Relaxed structures from a DFT study of a C dangling bond (backed by three Si) near the interface of SiO2 on 4H-SiC(1-100)

They can include metastable forms and reference structures, such as a clean host or a free molecule. Learned potentials proposed many of the starting structures, and made any amorphous part.

A reaction's end (C80H5O69Si112, net moment 1 μB), relaxed in r2SCAN:
266
Lattice="12.3112 0 0 0 10.0772 0 -0.1149 0.7693 25.09" pbc="T T T"
Si 7.63 5.17 0.184
Si 4.537 5.282 0.169
C 7.767 7.075 0.202
C 1.498 7.186 0.235
C 4.613 7.196 0.15
H 3.043 10.034 0.171
Si 10.757 5.147 0.346
Si 1.487 5.296 0.309
C 10.749 7.039 0.368
Si 6.104 2.696 1.135
Si 3.035 2.787 1.119
C 9.16 4.545 1.125
C 6.082 4.58 1.05
Si 3.064 7.767 1.126
Si 6.17 7.777 1.051
Si 9.192 2.701 1.222
Si 12.303 2.655 1.155
C -0.003 4.54 1.171
C 3.042 4.68 1.181
Si 9.221 7.763 1.195
Si 12.289 7.764 1.179
C 3.051 9.635 1.195
C 12.242 9.643 1.19
C 6.175 9.66 1.157
C 9.2 9.658 1.175
Si 1.506 0.199 2.038
Si 4.6 0.208 2.019
C 1.536 2.091 2.028
C 4.559 2.106 2.002
Si 7.672 0.194 2.086
Si 10.731 0.19 2.092
C 7.641 2.09 2.065
C 10.751 2.085 2.069
Si 6.117 5.221 2.873
Si 9.188 5.216 2.912
Si 12.29 5.205 2.945
Si 3.052 5.255 2.944
C 3.061 7.143 2.915
C 6.155 7.121 2.851
C 9.214 7.113 2.945
C 12.293 7.106 2.94
Si 1.52 2.711 3.813
Si 4.577 2.714 3.795
Si 7.658 2.71 3.825
Si 10.748 2.707 3.832
C 1.518 4.601 3.839
C 4.592 4.605 3.803
C 7.651 4.598 3.799
C 10.734 4.595 3.814
Si 7.67 7.74 3.809
Si 10.754 7.736 3.834
Si 1.52 7.751 3.821
Si 4.609 7.757 3.78
C 1.506 9.639 3.819
C 4.601 9.645 3.802
C 7.675 9.628 3.843
C 10.742 9.625 3.85
Si 3.054 0.188 4.696
Si 6.13 0.191 4.705
Si 9.21 0.186 4.731
Si 12.286 0.188 4.72
C 3.05 2.085 4.697
C 6.119 2.085 4.688
C 9.206 2.083 4.715
C 12.288 2.086 4.708
Si 1.51 5.23 5.614
Si 4.593 5.231 5.581
Si 7.664 5.23 5.583
Si 10.742 5.229 5.594
C 1.516 7.125 5.605
C 4.603 7.128 5.57
C 7.673 7.122 5.587
C 10.751 7.12 5.607
Si 3.047 2.709 6.47
Si 6.128 2.708 6.457
Si 9.213 2.709 6.489
Si 12.28 2.71 6.483
C 3.057 4.599 6.493
C 6.125 4.596 6.463
C 9.208 4.598 6.48
C 12.273 4.6 6.496
Si -0.027 7.746 6.501
Si 3.062 7.746 6.481
Si 6.138 7.749 6.471
Si 9.212 7.747 6.489
C -0.027 9.634 6.496
C 3.05 9.635 6.477
C 6.136 9.636 6.478
C 9.217 9.635 6.502
C 4.592 2.081 7.325
C 1.5 2.083 7.358
C 7.668 2.083 7.352
C 10.754 2.091 7.396
Si 1.51 10.266 7.375
Si 4.593 10.263 7.353
Si 7.675 10.267 7.371
Si 10.754 10.269 7.396
Si 6.126 5.228 8.233
C 6.147 7.12 8.242
Si 3.057 5.226 8.281
Si 9.212 5.231 8.262
Si 12.265 5.229 8.282
C -0.035 7.122 8.288
C 3.064 7.121 8.269
C 9.214 7.125 8.267
Si 1.49 2.701 9.128
Si 4.598 2.708 9.079
Si 7.667 2.71 9.12
C 7.659 4.598 9.098
Si 4.625 7.735 9.142
C 4.6 9.619 9.121
C 7.684 9.636 9.145
Si 10.755 2.716 9.187
C 1.492 4.591 9.151
C 4.612 4.597 9.167
C 10.731 4.608 9.212
Si 1.516 7.746 9.156
Si 7.678 7.751 9.152
Si 10.734 7.751 9.186
C 1.504 9.633 9.157
C 10.759 9.64 9.177
C 3.057 2.05 9.912
C 6.114 2.073 9.958
C 9.198 2.082 10.021
Si 3.064 10.23 10.008
Si 6.132 10.266 9.994
Si 9.219 10.276 10.049
C -0.012 2.1 10.11
Si -0.021 10.273 10.088
Si 7.65 5.238 10.846
Si 1.486 5.238 10.921
C 1.52 7.129 10.936
C 4.666 7.116 10.929
C 7.683 7.136 10.937
Si 4.651 5.223 10.982
Si 10.722 5.26 11.021
C 10.714 7.153 10.998
Si 3.044 2.703 11.61
Si 6.075 2.679 11.71
C 3.038 4.591 11.747
Si 9.211 2.688 11.794
C 9.124 4.565 11.776
Si 3.113 7.7 11.778
Si -0.029 7.764 11.818
Si 6.175 7.803 11.831
C 3.078 9.571 11.793
C 6.141 9.677 11.762
C 9.223 9.696 11.841
Si -0.012 2.756 11.929
C 6.211 4.552 11.858
C -0.042 4.65 11.932
Si 9.176 7.819 11.88
C -0.018 9.628 11.889
C 1.62 2.051 12.641
C 4.525 2.091 12.587
C 7.607 2.117 12.632
C 10.735 2.091 12.715
Si 1.572 10.223 12.689
Si 4.596 10.277 12.652
Si 7.65 10.329 12.677
Si 10.761 10.296 12.8
O 8.701 4.945 13.15
O 3.282 6.929 13.234
O 12.237 7.101 13.321
Si 7.157 4.45 13.525
Si 2.992 5.337 13.455
O 6.378 7.493 13.46
O 8.969 7.563 13.514
Si 0.08 5.502 13.623
H 10.663 2.485 13.738
O 2.143 2.535 13.933
O 7.309 2.836 13.886
Si 3.788 2.779 14.12
H 4.629 9.823 14.058
O 1.565 5.246 14.2
O 1.736 9.708 14.216
O 7.605 9.719 14.192
O 4.015 4.408 14.325
Si 7.648 8.089 14.34
O 10.807 9.836 14.375
O 11.378 5.072 14.805
O 6.653 5.122 14.871
H 0.363 1.93 14.976
O 4.208 2.076 15.487
Si 1.753 9.005 15.667
O 2.776 7.739 15.751
O 7.627 7.809 15.934
Si 11.163 9.414 15.905
O 0.225 8.544 15.969
Si 11.309 4.684 16.375
Si 6.102 5.164 16.387
O 5.067 6.414 16.448
O 10.958 3.105 16.494
O 9.938 8.641 16.589
O 2.275 10.109 16.748
Si 3.979 7.527 16.832
O 11.436 0.604 16.856
Si 4.186 2.837 16.918
O 5.468 3.793 16.964
O 2.929 3.843 17.079
O 0.429 4.922 17.137
O 10.107 5.479 17.087
O 4.616 9.027 17.093
Si 8.488 8.346 17.241
O 7.407 5.265 17.287
Si 11.655 2.036 17.491
O 0.902 2.413 17.71
Si 3.581 10.152 17.722
Si 1.51 3.913 17.831
O 4.167 1.574 17.937
Si 8.788 5.54 18.026
O 7.772 9.645 17.956
O 3.252 7.099 18.222
O 8.652 7.148 18.358
O 11.016 2.167 18.962
O 8.901 4.371 19.165
O 3.177 9.593 19.191
O 1.793 4.318 19.368
Si 8.021 10.21 19.493
Si 3.333 8.015 19.56
O 9.595 9.796 19.611
O 7.894 1.792 19.78
O 4.819 7.782 20.144
Si 8.56 3.252 20.326
O 11.696 8.163 20.344
O 2.088 7.604 20.478
O 7.016 9.322 20.466
Si 11.273 2.168 20.56
Si 10.672 9.378 20.739
Si 1.202 4.339 20.873
O 0.196 3.085 21.043
O 9.895 2.793 21.132
O 0.387 5.738 21.057
Si 0.61 7.346 21.07
Si 6.114 8.074 21.062
O 11.534 10.721 21.055
O 6.937 6.681 21.232
O 7.772 4.182 21.437
O 2.443 4.152 21.934
O 9.67 8.979 21.935
Si 7.798 5.651 22.158
O 9.241 6.427 22.347
O 5.496 8.346 22.526
O 0.616 7.9 22.576
Si 9.375 7.895 23.063
O 2.939 8.964 23.109
Si 2.748 4.511 23.483
Si 1.409 8.794 23.642
Si 4.477 8.931 23.61
O 4.099 5.422 23.748
O 7.308 5.475 23.709
O 0.775 10.309 23.682
O 4.966 10.498 23.736
O 7.649 0.903 23.855
O 10.499 0.874 23.886
O 1.462 5.425 23.899
O 8 8.246 23.9
H 10.701 5.498 24.026
O 10.653 8.132 24.04
Si 11.988 1.042 24.561
Si 6.174 1.121 24.552
Si 9.074 1.209 24.596
O 2.864 3.264 24.561
O 5.963 2.731 24.744
O -0.088 2.661 24.764
O 9.084 2.832 24.81

A reaction's end (C80H5O69Si112, net moment 1 μB), relaxed in HSE06:
266
Lattice="12.3112 0 0 0 10.0772 0 -0.1149 0.7693 25.09" pbc="T T T"
Si 7.629 5.168 0.198
Si 4.532 5.281 0.185
C 7.771 7.074 0.209
C 4.613 7.194 0.167
H 3.042 10.029 0.187
Si 1.485 5.295 0.329
C 1.496 7.185 0.253
Si 10.754 5.146 0.369
C 10.748 7.038 0.38
Si 3.032 2.787 1.132
C 9.156 4.542 1.143
C 6.08 4.578 1.062
Si 3.063 7.763 1.142
Si 6.172 7.772 1.065
Si 12.301 2.65 1.173
Si 6.102 2.693 1.15
Si 9.191 2.698 1.241
C -0.005 4.537 1.188
C 3.04 4.68 1.196
Si 9.22 7.758 1.212
Si 12.286 7.761 1.196
C 3.05 9.631 1.211
C 12.24 9.639 1.21
C 6.174 9.655 1.175
C 9.198 9.654 1.197
Si 4.599 0.204 2.033
C 1.535 2.088 2.04
C 4.556 2.103 2.012
Si 1.505 0.195 2.053
Si 7.671 0.191 2.103
Si 10.729 0.187 2.109
C 7.638 2.087 2.079
C 10.749 2.082 2.084
Si 6.115 5.218 2.882
Si 9.185 5.213 2.925
C 3.059 7.14 2.928
C 6.155 7.118 2.862
Si 12.288 5.202 2.958
Si 3.05 5.253 2.957
C 9.213 7.109 2.96
C 12.291 7.102 2.953
Si 1.518 2.708 3.821
Si 4.575 2.711 3.801
Si 7.656 2.708 3.836
Si 10.746 2.705 3.842
C 1.516 4.598 3.849
C 4.59 4.602 3.811
C 7.648 4.595 3.808
C 10.732 4.592 3.823
Si 1.518 7.748 3.831
Si 7.669 7.737 3.819
Si 10.752 7.733 3.844
Si 4.609 7.754 3.789
C 1.505 9.636 3.83
C 4.6 9.642 3.812
C 7.673 9.625 3.856
C 10.741 9.622 3.863
Si 3.052 0.186 4.703
Si 6.128 0.188 4.712
Si 9.208 0.183 4.74
Si 12.284 0.186 4.728
C 3.049 2.082 4.701
C 6.115 2.082 4.692
C 9.204 2.08 4.721
C 12.286 2.083 4.714
Si 1.508 5.228 5.62
Si 4.591 5.229 5.585
Si 7.661 5.228 5.589
Si 10.739 5.226 5.6
C 1.514 7.122 5.613
C 4.601 7.125 5.575
C 7.67 7.119 5.594
C 10.749 7.117 5.615
Si 3.045 2.707 6.469
Si 6.125 2.706 6.457
Si 9.211 2.707 6.492
Si 12.278 2.708 6.484
C 3.055 4.598 6.495
C 6.122 4.593 6.465
C 9.206 4.596 6.483
C 12.27 4.598 6.5
Si -0.029 7.743 6.505
Si 3.061 7.743 6.483
Si 6.136 7.747 6.474
Si 9.21 7.745 6.493
C -0.029 9.632 6.501
C 3.049 9.632 6.48
C 6.133 9.634 6.482
C 9.215 9.633 6.507
C 4.589 2.079 7.323
C 7.663 2.081 7.347
C 1.5 2.08 7.353
C 10.752 2.09 7.396
Si 1.508 10.263 7.375
Si 4.59 10.261 7.353
Si 7.673 10.265 7.37
Si 10.753 10.268 7.398
Si 6.122 5.227 8.23
C 6.145 7.118 8.242
Si 3.055 5.225 8.279
Si 9.209 5.23 8.262
Si 12.261 5.227 8.281
C -0.038 7.12 8.289
C 3.063 7.119 8.268
C 9.212 7.122 8.268
Si 1.493 2.7 9.118
Si 4.593 2.706 9.073
Si 7.659 2.711 9.111
C 1.49 4.59 9.145
C 7.655 4.597 9.091
Si 4.623 7.733 9.139
Si 7.676 7.75 9.148
C 4.597 9.617 9.117
C 7.682 9.635 9.141
Si 10.753 2.714 9.184
C 4.609 4.595 9.162
C 10.727 4.606 9.211
Si 1.515 7.744 9.15
Si 10.731 7.75 9.184
C 1.502 9.63 9.153
C 10.758 9.64 9.177
C 3.054 2.047 9.904
C 6.109 2.071 9.949
C 9.188 2.083 10.006
Si 3.061 10.227 10.003
Si 6.13 10.266 9.986
Si 9.217 10.276 10.044
C -0.006 2.099 10.095
Si -0.021 10.271 10.085
Si 7.646 5.236 10.836
Si 1.484 5.236 10.911
C 1.52 7.125 10.926
C 4.667 7.115 10.924
C 7.68 7.134 10.93
Si 4.648 5.221 10.972
Si 10.715 5.257 11.016
C 10.71 7.15 10.99
Si 3.039 2.7 11.6
Si 6.067 2.678 11.699
C 3.034 4.587 11.732
Si 9.193 2.696 11.779
C 6.205 4.55 11.844
C 9.115 4.57 11.779
Si 3.112 7.697 11.766
Si -0.027 7.756 11.803
Si 6.176 7.807 11.824
C 3.076 9.569 11.785
C 6.139 9.68 11.751
C 9.217 9.691 11.832
Si 0.008 2.765 11.915
C -0.045 4.654 11.923
Si 9.171 7.817 11.868
C -0.013 9.617 11.881
C 10.747 2.031 12.537
C 1.621 2.052 12.648
C 4.517 2.093 12.578
C 7.6 2.123 12.626
Si 4.593 10.281 12.639
Si 1.573 10.222 12.684
Si 7.648 10.333 12.661
Si 10.763 10.275 12.784
O 8.686 4.949 13.129
O 3.281 6.924 13.217
O 12.237 7.1 13.304
Si 2.987 5.335 13.436
Si 7.147 4.452 13.507
O 6.387 7.507 13.452
O 8.971 7.572 13.5
Si 0.08 5.506 13.614
O 2.128 2.526 13.925
O 7.304 2.839 13.858
H 4.633 9.832 14.045
Si 3.766 2.781 14.111
O 1.564 5.246 14.18
O 1.739 9.721 14.214
O 7.606 9.731 14.176
O 4.001 4.406 14.306
Si 7.656 8.105 14.328
O 10.821 9.866 14.367
O 6.63 5.119 14.847
O 11.392 5.098 14.809
O 4.199 2.094 15.479
O 2.787 7.747 15.745
Si 1.762 9.009 15.66
O 7.655 7.833 15.92
O 0.233 8.541 15.945
Si 11.186 9.433 15.892
H 8.112 2.152 16.132
Si 11.344 4.68 16.37
Si 6.104 5.17 16.371
O 5.074 6.42 16.446
O 11.041 3.097 16.455
O 9.953 8.693 16.596
O 2.286 10.103 16.745
O 11.523 0.621 16.816
Si 3.987 7.535 16.827
H 8.13 2.143 16.876
Si 4.198 2.846 16.912
O 5.479 3.801 16.956
O 2.953 3.857 17.099
O 0.454 4.932 17.143
O 10.129 5.439 17.096
O 4.625 9.033 17.081
O 7.422 5.283 17.245
Si 8.508 8.357 17.236
Si 11.704 2.041 17.478
O 0.94 2.428 17.733
Si 3.595 10.156 17.71
Si 1.534 3.93 17.846
O 4.186 1.575 17.919
Si 8.795 5.531 18.003
O 7.776 9.628 17.979
O 3.265 7.116 18.219
O 8.683 7.14 18.327
O 11.034 2.153 18.936
O 8.862 4.367 19.148
O 3.201 9.607 19.183
O 1.813 4.34 19.381
Si 8.012 10.204 19.511
Si 3.34 8.031 19.556
O 9.583 9.797 19.644
O 7.882 1.789 19.789
O 4.813 7.784 20.157
Si 8.546 3.257 20.318
O 11.701 8.184 20.366
Si 11.275 2.181 20.535
O 2.085 7.637 20.465
O 7.006 9.322 20.482
Si 10.671 9.392 20.762
Si 1.207 4.354 20.877
O 0.189 3.107 21.018
O 11.525 0.665 21.057
O 9.897 2.81 21.094
O 0.404 5.758 21.059
Si 0.62 7.365 21.075
Si 6.103 8.076 21.078
O 6.926 6.685 21.256
O 7.775 4.191 21.439
O 2.431 4.155 21.955
O 9.685 8.98 21.965
Si 7.794 5.654 22.171
O 9.232 6.433 22.361
O 5.484 8.353 22.537
O 0.636 7.905 22.585
Si 9.376 7.893 23.083
O 2.939 8.983 23.142
Si 2.741 4.515 23.503
Si 4.477 8.937 23.63
O 7.315 5.473 23.724
Si 1.41 8.798 23.663
O 0.765 10.306 23.706
O 4.09 5.424 23.768
O 4.974 10.498 23.758
O 7.652 0.902 23.883
O 10.496 0.871 23.916
O 1.458 5.425 23.922
O 8.005 8.241 23.927
H 10.689 5.5 24.048
O 10.648 8.113 24.066
Si 11.984 1.039 24.585
Si 6.178 1.12 24.574
Si 9.073 1.209 24.624
O 2.859 3.269 24.577
O -0.091 2.655 24.786
O 5.965 2.727 24.764
O 9.085 2.829 24.832

A reaction's end (C80H5O69Si112, net moment 1 μB), relaxed in HSE06:
266
Lattice="12.3112 0 0 0 10.0772 0 -0.1149 0.7693 25.09" pbc="T T T"
Si 7.629 5.169 0.198
Si 4.532 5.281 0.185
C 7.77 7.074 0.209
C 4.613 7.194 0.166
H 3.042 10.03 0.187
Si 1.484 5.296 0.329
C 1.496 7.185 0.253
Si 10.753 5.147 0.369
C 10.747 7.038 0.379
Si 3.032 2.787 1.133
C 9.156 4.543 1.143
C 6.079 4.579 1.062
Si 3.063 7.763 1.142
Si 6.172 7.772 1.065
Si 6.102 2.693 1.151
Si 9.19 2.698 1.242
Si 12.3 2.65 1.173
C -0.005 4.537 1.188
C 3.04 4.68 1.196
Si 9.22 7.758 1.212
Si 12.286 7.761 1.196
C 3.05 9.632 1.211
C 12.24 9.64 1.21
C 6.174 9.656 1.175
C 9.198 9.654 1.197
Si 4.599 0.205 2.033
C 1.535 2.089 2.04
C 4.556 2.103 2.013
Si 1.505 0.196 2.053
Si 7.67 0.191 2.103
Si 10.729 0.188 2.109
C 7.638 2.087 2.079
C 10.748 2.082 2.084
Si 6.115 5.219 2.882
Si 9.184 5.214 2.925
C 3.059 7.14 2.928
C 6.154 7.118 2.862
Si 12.287 5.202 2.958
Si 3.05 5.253 2.958
C 9.212 7.109 2.959
C 12.29 7.103 2.953
Si 1.518 2.709 3.822
Si 4.575 2.712 3.803
Si 7.656 2.708 3.836
Si 10.746 2.705 3.842
C 1.516 4.598 3.849
C 4.59 4.602 3.811
C 7.647 4.596 3.808
C 10.731 4.593 3.823
Si 1.518 7.749 3.831
Si 7.668 7.737 3.819
Si 10.752 7.733 3.844
Si 4.609 7.754 3.789
C 1.504 9.637 3.83
C 4.6 9.643 3.812
C 7.673 9.625 3.856
C 10.74 9.622 3.863
Si 3.052 0.186 4.703
Si 6.128 0.189 4.713
Si 9.207 0.184 4.739
Si 12.284 0.186 4.727
C 3.048 2.082 4.703
C 6.115 2.082 4.694
C 9.204 2.081 4.721
C 12.286 2.083 4.714
Si 1.508 5.228 5.62
Si 4.591 5.229 5.586
Si 7.661 5.228 5.589
Si 10.739 5.227 5.6
C 1.514 7.122 5.612
C 4.601 7.126 5.576
C 7.67 7.12 5.594
C 10.748 7.117 5.615
Si 3.044 2.707 6.472
Si 6.125 2.706 6.46
Si 9.21 2.708 6.492
Si 12.277 2.709 6.485
C 3.054 4.598 6.496
C 6.121 4.594 6.465
C 9.206 4.597 6.483
C 12.269 4.598 6.499
Si -0.029 7.744 6.505
Si 3.061 7.744 6.484
Si 6.135 7.747 6.475
Si 9.209 7.745 6.492
C -0.029 9.632 6.5
C 3.048 9.633 6.481
C 6.133 9.634 6.482
C 9.215 9.633 6.506
C 4.589 2.079 7.324
C 1.498 2.081 7.356
C 7.665 2.082 7.351
C 10.751 2.09 7.395
Si 1.508 10.264 7.375
Si 4.59 10.262 7.353
Si 7.673 10.266 7.371
Si 10.752 10.268 7.396
Si 6.122 5.227 8.232
C 6.145 7.119 8.243
Si 3.054 5.225 8.281
Si 9.209 5.231 8.261
Si 12.261 5.228 8.281
C -0.038 7.12 8.288
C 3.062 7.119 8.269
C 9.211 7.123 8.267
Si 1.486 2.699 9.123
Si 4.593 2.707 9.075
Si 7.664 2.71 9.117
C 1.488 4.59 9.146
C 7.656 4.597 9.092
Si 4.622 7.734 9.14
Si 7.675 7.751 9.148
C 4.596 9.618 9.118
C 7.682 9.636 9.141
Si 10.752 2.715 9.182
C 4.608 4.596 9.163
C 10.727 4.607 9.209
Si 1.513 7.745 9.151
Si 10.731 7.75 9.182
C 1.501 9.631 9.153
C 10.758 9.64 9.174
C 3.052 2.048 9.904
C 6.109 2.072 9.95
C 9.196 2.082 10.014
Si 3.061 10.229 10.003
Si 6.129 10.267 9.986
Si 9.218 10.277 10.041
C -0.014 2.099 10.103
Si -0.023 10.272 10.082
Si 7.648 5.237 10.836
Si 1.48 5.237 10.912
C 1.517 7.128 10.927
C 4.666 7.116 10.924
C 7.68 7.136 10.93
Si 4.647 5.222 10.972
Si 10.715 5.259 11.014
C 10.709 7.153 10.988
Si 3.035 2.701 11.6
Si 6.067 2.679 11.7
C 3.032 4.589 11.732
Si 9.209 2.689 11.784
C 6.206 4.551 11.843
C 9.117 4.567 11.776
Si 3.11 7.698 11.766
Si -0.032 7.763 11.803
Si 6.176 7.808 11.824
C 3.075 9.57 11.785
C 6.138 9.682 11.751
C 9.222 9.7 11.83
Si -0.013 2.754 11.917
C -0.048 4.65 11.922
Si 9.173 7.823 11.867
C -0.019 9.628 11.88
C 1.615 2.053 12.644
C 4.514 2.095 12.577
C 7.602 2.125 12.623
Si 4.592 10.283 12.639
C 10.735 2.09 12.705
Si 1.571 10.224 12.682
Si 7.648 10.336 12.659
Si 10.762 10.296 12.786
O 8.692 4.945 13.128
O 3.28 6.925 13.217
O 12.233 7.102 13.302
Si 2.985 5.336 13.435
Si 7.151 4.45 13.504
O 6.386 7.51 13.452
O 8.969 7.572 13.497
Si 0.078 5.509 13.609
H 10.667 2.481 13.729
O 2.121 2.529 13.924
O 7.31 2.838 13.859
H 4.632 9.833 14.044
Si 3.761 2.782 14.11
O 1.561 5.251 14.178
O 1.734 9.72 14.212
O 7.608 9.733 14.174
O 3.997 4.406 14.309
Si 7.657 8.107 14.324
O 10.822 9.839 14.361
O 6.629 5.121 14.84
O 11.393 5.096 14.808
O 4.193 2.092 15.477
O 2.794 7.747 15.742
Si 1.766 9.007 15.658
O 7.659 7.836 15.918
Si 11.189 9.423 15.888
O 0.24 8.537 15.952
O 11.041 3.1 16.449
Si 11.349 4.686 16.371
Si 6.109 5.167 16.365
H 8.191 2.067 16.475
O 5.079 6.416 16.452
O 9.959 8.689 16.603
O 2.292 10.102 16.742
O 11.521 0.625 16.796
Si 3.991 7.533 16.827
Si 4.204 2.844 16.91
O 5.489 3.793 16.948
O 2.962 3.857 17.105
O 0.462 4.932 17.141
O 10.138 5.444 17.102
O 4.631 9.029 17.082
O 7.434 5.272 17.23
Si 8.51 8.357 17.234
Si 11.707 2.04 17.471
O 0.943 2.428 17.721
Si 3.601 10.154 17.709
Si 1.54 3.929 17.845
O 4.194 1.572 17.917
Si 8.798 5.531 18.002
O 7.779 9.633 17.972
O 3.265 7.115 18.218
O 8.675 7.14 18.326
O 11.04 2.149 18.929
O 8.862 4.369 19.147
O 3.203 9.606 19.181
O 1.813 4.336 19.381
Si 8.011 10.207 19.507
Si 3.339 8.03 19.554
O 9.581 9.797 19.643
O 7.879 1.79 19.789
O 4.812 7.781 20.157
Si 8.545 3.257 20.315
O 11.698 8.182 20.366
Si 11.276 2.179 20.531
O 2.083 7.638 20.461
O 7.004 9.321 20.475
Si 10.669 9.391 20.761
Si 1.207 4.352 20.877
O 0.189 3.105 21.016
O 11.524 0.664 21.054
O 9.898 2.81 21.087
O 0.405 5.758 21.057
Si 0.619 7.365 21.075
Si 6.103 8.076 21.076
O 6.926 6.686 21.255
O 7.777 4.192 21.437
O 2.43 4.154 21.956
O 9.683 8.981 21.965
Si 7.794 5.654 22.171
O 9.232 6.434 22.36
O 5.484 8.357 22.535
O 0.637 7.905 22.584
Si 9.375 7.894 23.083
O 2.939 8.983 23.141
Si 2.741 4.514 23.503
Si 4.477 8.938 23.63
O 7.315 5.473 23.723
Si 1.41 8.798 23.662
O 0.765 10.306 23.705
O 4.09 5.424 23.767
O 4.973 10.499 23.758
O 7.651 0.903 23.883
O 10.495 0.872 23.916
O 1.458 5.425 23.922
O 8.004 8.241 23.927
H 10.689 5.501 24.048
O 10.648 8.114 24.066
Si 11.983 1.039 24.585
Si 6.177 1.121 24.574
Si 9.073 1.21 24.624
O 2.859 3.269 24.577
O -0.091 2.655 24.785
O 5.964 2.727 24.764
O 9.084 2.829 24.832
